Relaxed surfaces of Fe4Pt4RhB (P1)

Miller indices refer to the conventional cell with roughly a = 4.9 Å, b = 4.8 Å, c = 6.7 Å, alpha = 89.8°, beta = 90.4°, gamma = 121.4°. A slab's termination, or an adsorbate's site, needn't be the most stable one. Unless it was free, the lattice is the bulk crystal's, which may come from another functional.

A (001) slab (4 B, 16 Fe, 16 Pt and 4 Rh atoms, net moment 55.6 μB), relaxed in r2SCAN with the first 14 atoms held:
40
Lattice="4.8218 0 0 0.1753 8.2921 0 0 0 25.5501" pbc="T T F"
B 3.214 2.922 10.544
B 0.891 7.068 10.544
Rh 1.611 0.224 11.586
Rh 4.11 4.37 11.586
Pt 4.025 1.462 11.706
Fe 1.515 2.887 11.684
Pt 1.702 5.608 11.706
Fe 4.013 7.033 11.684
Fe 0.695 1.424 13.844
Fe 3.193 5.57 13.844
Pt 3.005 0.033 13.889
Pt 3.119 2.808 13.911
Pt 0.681 4.179 13.889
Pt 0.796 6.954 13.911
Fe 0.772 1.376 7.188
Fe 3.269 5.523 7.189
Pt 3.192 2.681 7.292
Pt 0.697 4.091 7.259
Pt 0.871 6.827 7.292
Pt 3.198 8.237 7.263
Pt 4.709 0.205 9.33
Pt 2.385 4.349 9.327
Fe 2.318 1.462 9.37
Fe 0.12 2.791 9.382
Fe 4.816 5.61 9.368
Fe 2.623 6.934 9.387
Fe 2.216 1.563 15.808
Fe 4.74 2.813 16.029
Fe 4.719 5.604 16.007
Fe 2.529 6.952 15.962
Pt 4.72 0.028 16.143
Pt 2.282 4.199 16.129
B 3.084 2.514 17.556
Rh 2.326 0.485 17.919
Rh 4.083 4.284 18.146
Pt 1.504 5.934 18.13
Fe 3.886 6.776 18.271
B 0.745 7.912 18.266
Pt 4.733 1.593 18.47
Fe 1.609 3.397 18.62

A (001) slab with O added as an adsorbate (8 B, 32 Fe, 1 O, 32 Pt and 8 Rh atoms, net moment 112.7 μB), relaxed in r2SCAN with the first 52 atoms held:
81
Lattice="-4.6465 8.2921 0 -9.6436 0 0 0 0 25.5501" pbc="T T F"
Fe -8.872 1.376 5.938
Fe -4.05 1.376 5.938
Fe -11.196 5.523 5.939
Fe -6.374 5.523 5.939
Pt -6.452 2.681 6.042
Pt -1.63 2.681 6.042
Pt -8.946 4.091 6.009
Pt -4.125 4.091 6.009
Pt -8.773 6.827 6.042
Pt -3.951 6.827 6.042
Pt -11.268 8.237 6.013
Pt -6.446 8.237 6.013
Pt -9.756 0.205 8.08
Pt -4.934 0.205 8.08
Fe -7.325 1.462 8.12
Fe -2.503 1.462 8.12
Fe -9.523 2.791 8.132
Fe -4.701 2.791 8.132
Pt -7.259 4.349 8.077
Pt -2.437 4.349 8.077
Fe -9.649 5.61 8.118
Fe -4.827 5.61 8.118
Fe -11.843 6.934 8.137
Fe -7.021 6.934 8.137
B -11.251 2.922 9.294
B -6.43 2.922 9.294
B -13.575 7.068 9.294
B -8.753 7.068 9.294
Rh -8.033 0.224 10.336
Rh -3.211 0.224 10.336
Rh -10.356 4.37 10.336
Rh -5.534 4.37 10.336
Fe -8.129 2.887 10.434
Fe -3.307 2.887 10.434
Fe -10.452 7.033 10.434
Fe -5.63 7.033 10.434
Pt -10.44 1.462 10.456
Pt -5.618 1.462 10.456
Pt -12.764 5.608 10.456
Pt -7.942 5.608 10.456
Pt -6.639 0.033 12.639
Pt -1.817 0.033 12.639
Fe -8.949 1.424 12.594
Fe -4.127 1.424 12.594
Pt -8.962 4.179 12.639
Pt -4.14 4.179 12.639
Fe -11.272 5.57 12.594
Fe -6.45 5.57 12.594
Pt -6.524 2.808 12.661
Pt -1.702 2.808 12.661
Pt -8.848 6.954 12.661
Pt -4.026 6.954 12.661
Fe -7.364 1.548 14.581
Fe -2.702 1.552 14.583
Fe -4.864 2.817 14.74
Fe -11.946 6.985 14.726
Fe -7.116 6.976 14.725
Pt -0.135 0.063 14.826
Fe -9.714 2.81 14.762
Fe -9.678 5.615 14.77
Fe -4.885 5.629 14.755
Pt -7.336 4.199 14.858
Pt -2.496 4.189 14.881
Pt -9.605 8.288 14.944
B -1.812 2.502 16.315
B -6.458 2.642 16.258
Rh -2.569 0.381 16.743
Rh -7.182 0.669 16.763
B -13.537 7.948 16.762
Rh -10.308 4.317 16.865
Rh -5.462 4.385 16.879
Pt -7.944 5.934 16.901
Pt -12.784 5.987 16.902
Pt -9.767 1.553 17.134
Pt -4.772 1.748 17.119
Fe -5.59 6.884 17.078
Fe -10.417 6.871 17.168
Fe -8.024 3.37 17.32
Fe -3.096 3.506 17.5
B -8.471 7.682 18.05
O -9.537 7.684 18.777

A (001) slab (8 B, 32 Fe, 32 Pt and 8 Rh atoms, net moment 111.9 μB), relaxed in r2SCAN with the first 52 atoms held:
80
Lattice="-4.6465 8.2921 0 -9.6436 0 0 0 0 25.5501" pbc="T T F"
Fe -8.872 1.376 5.938
Fe -4.05 1.376 5.938
Fe -11.196 5.523 5.939
Fe -6.374 5.523 5.939
Pt -6.452 2.681 6.042
Pt -1.63 2.681 6.042
Pt -8.946 4.091 6.009
Pt -4.125 4.091 6.009
Pt -8.773 6.827 6.042
Pt -3.951 6.827 6.042
Pt -11.268 8.237 6.013
Pt -6.446 8.237 6.013
Pt -9.756 0.205 8.08
Pt -4.934 0.205 8.08
Fe -7.325 1.462 8.12
Fe -2.503 1.462 8.12
Fe -9.523 2.791 8.132
Fe -4.701 2.791 8.132
Pt -7.259 4.349 8.077
Pt -2.437 4.349 8.077
Fe -9.649 5.61 8.118
Fe -4.827 5.61 8.118
Fe -11.843 6.934 8.137
Fe -7.021 6.934 8.137
B -11.251 2.922 9.294
B -6.43 2.922 9.294
B -13.575 7.068 9.294
B -8.753 7.068 9.294
Rh -8.033 0.224 10.336
Rh -3.211 0.224 10.336
Rh -10.356 4.37 10.336
Rh -5.534 4.37 10.336
Fe -8.129 2.887 10.434
Fe -3.307 2.887 10.434
Fe -10.452 7.033 10.434
Fe -5.63 7.033 10.434
Pt -10.44 1.462 10.456
Pt -5.618 1.462 10.456
Pt -12.764 5.608 10.456
Pt -7.942 5.608 10.456
Pt -6.639 0.033 12.639
Pt -1.817 0.033 12.639
Fe -8.949 1.424 12.594
Fe -4.127 1.424 12.594
Pt -8.962 4.179 12.639
Pt -4.14 4.179 12.639
Fe -11.272 5.57 12.594
Fe -6.45 5.57 12.594
Pt -6.524 2.808 12.661
Pt -1.702 2.808 12.661
Pt -8.848 6.954 12.661
Pt -4.026 6.954 12.661
Fe -7.397 1.557 14.565
Fe -2.653 1.579 14.555
Fe -11.939 6.954 14.713
Fe -7.112 6.954 14.706
Fe -9.719 2.813 14.782
Fe -4.897 2.813 14.782
Fe -9.745 5.601 14.758
Fe -4.918 5.61 14.756
Pt -4.931 0.023 14.902
Pt -0.103 0.039 14.884
Pt -7.355 4.199 14.877
Pt -2.533 4.203 14.884
B -6.543 2.511 16.317
B -1.777 2.53 16.313
Rh -7.312 0.49 16.682
Rh -2.483 0.478 16.657
Rh -10.391 4.298 16.905
Rh -5.547 4.288 16.893
Pt -12.955 5.95 16.886
Pt -8.135 5.935 16.877
Fe -10.567 6.784 17.032
Fe -5.753 6.774 17.015
B -13.729 7.929 16.998
B -8.888 7.918 17.023
Pt -9.734 1.617 17.194
Pt -4.893 1.599 17.229
Fe -8.029 3.406 17.361
Fe -3.207 3.417 17.419
